Relaxed surfaces of CuNb29N50 (Amm2)

Miller indices refer to the conventional cell with roughly a = 10.3 Å, b = 19.4 Å, c = 10.3 Å. A slab's termination, or an adsorbate's site, needn't be the most stable one. Unless it was free, the lattice is the bulk crystal's, which may come from another functional.

A (010) slab (2 Cu, 100 N and 58 Nb atoms), relaxed in r2SCAN with the first 64 atoms held:
160
Lattice="10.3466 0 0 0 10.3326 0 0 0 32.1676" pbc="T T F"
N 7.624 0 13.145
Nb 3.082 0 13.201
N 4.683 1.346 13.191
N 2.011 1.824 13.164
Nb 6.524 1.963 13.179
Nb 3.811 3.206 13.182
N 8.35 3.356 13.171
N 5.659 3.808 13.167
N 2.755 5.166 13.17
Nb 7.249 5.166 13.163
N 5.659 6.524 13.167
N 8.35 6.976 13.171
Nb 3.811 7.127 13.182
Nb 6.524 8.369 13.179
N 2.011 8.509 13.164
N 4.683 8.987 13.191
N 2.245 0 15.109
Nb 8.281 0 15.096
N 9.854 1.356 15.075
N 7.167 1.802 15.086
Nb 1.363 1.955 15.092
Nb 8.996 3.203 15.094
N 3.178 3.354 15.102
N 0.475 3.824 15.085
Nb 2.074 5.166 15.137
N 7.923 5.166 15.095
N 0.475 6.509 15.085
N 3.178 6.979 15.102
Nb 8.996 7.13 15.094
Nb 1.363 8.377 15.092
N 7.167 8.53 15.086
N 9.854 8.977 15.075
Cu 2.354 0 17.031
N 7.656 0 17.031
N 4.743 1.432 17.031
N 1.933 1.865 17.031
Nb 6.538 1.965 17.031
Nb 3.876 3.129 17.031
N 8.377 3.348 17.031
N 5.68 3.855 17.031
N 2.664 5.166 17.031
Nb 7.261 5.166 17.031
N 5.68 6.477 17.031
N 8.377 6.985 17.031
Nb 3.876 7.204 17.031
Nb 6.538 8.367 17.031
N 1.933 8.468 17.031
N 4.743 8.901 17.031
Nb 2.074 5.166 18.925
N 2.245 0 18.952
Nb 8.281 0 18.966
N 9.854 1.356 18.986
N 7.167 1.802 18.975
Nb 1.363 1.955 18.969
Nb 8.996 3.203 18.967
N 3.178 3.354 18.959
N 0.475 3.824 18.976
N 7.923 5.166 18.967
N 0.475 6.509 18.976
N 3.178 6.979 18.959
Nb 8.996 7.13 18.967
Nb 1.363 8.377 18.969
N 7.167 8.53 18.975
N 9.854 8.977 18.986
N 10.274 2.244 6.795
N 10.274 8.089 6.795
N 2.381 0 7.305
N 7.278 1.893 7.301
N 3.039 3.335 7.292
N 7.936 5.166 7.344
N 3.039 6.998 7.292
N 7.278 8.44 7.301
Cu 7.382 0 7.371
Nb 1.675 1.869 7.402
Nb 8.696 3.206 7.411
Nb 8.696 7.127 7.411
Nb 1.675 8.464 7.402
Nb 2.279 5.166 7.631
N 0.245 4.562 7.911
N 0.245 5.77 7.911
Nb 6.602 1.915 9.221
Nb 6.602 8.418 9.221
N 4.665 1.346 9.279
N 1.898 1.801 9.309
Nb 3.858 3.138 9.293
N 8.354 3.302 9.306
N 5.644 3.816 9.261
Nb 7.204 5.166 9.272
N 5.644 6.517 9.261
N 8.354 7.031 9.306
Nb 3.858 7.195 9.293
N 1.898 8.532 9.309
N 4.665 8.987 9.279
Nb 3.102 0 9.363
N 7.374 0 9.359
N 2.787 5.166 9.362
N 2.484 0 11.242
N 9.853 1.347 11.247
N 7.177 1.839 11.233
N 3.197 3.363 11.209
N 7.906 5.166 11.201
N 3.197 6.969 11.209
N 7.177 8.493 11.233
N 9.853 8.985 11.247
Nb 8.212 0 11.256
Nb 1.32 1.991 11.281
Nb 8.961 3.182 11.283
N 0.48 3.811 11.274
Nb 2.086 5.166 11.347
N 0.48 6.521 11.274
Nb 8.961 7.15 11.283
Nb 1.32 8.342 11.281
Nb 3.084 0 20.781
N 4.686 1.346 20.814
Nb 6.517 1.97 20.832
Nb 3.815 3.193 20.825
N 5.652 3.808 20.848
Nb 7.241 5.166 20.827
N 5.652 6.525 20.848
Nb 3.815 7.14 20.825
Nb 6.517 8.363 20.832
N 4.686 8.986 20.814
N 7.617 0 20.937
N 1.99 1.806 20.934
N 8.372 3.373 20.931
N 2.738 5.166 20.929
N 8.372 6.959 20.931
N 1.99 8.526 20.934
N 2.586 0 22.775
N 7.115 1.858 22.802
N 3.243 3.31 22.804
N 7.8 5.166 22.802
N 3.243 7.022 22.804
N 7.115 8.474 22.802
Nb 8.296 0 22.868
N 9.847 1.371 22.926
Nb 1.381 1.951 22.92
Nb 8.983 3.217 22.917
N 0.515 3.796 22.926
Nb 2.069 5.166 22.86
N 0.515 6.537 22.926
Nb 8.983 7.116 22.917
Nb 1.381 8.382 22.92
N 9.847 8.962 22.926
Nb 3.186 0 24.574
Nb 6.638 1.932 24.617
Nb 3.726 3.237 24.618
Nb 7.186 5.166 24.594
Nb 3.726 7.095 24.618
Nb 6.638 8.401 24.617
N 7.452 0 24.722
N 2.914 5.166 24.725
N 4.777 1.351 24.85
N 2.156 1.754 24.784
N 8.205 3.404 24.791
N 5.587 3.82 24.842
N 5.587 6.513 24.842
N 8.205 6.929 24.791
N 2.156 8.579 24.784
N 4.777 8.981 24.85
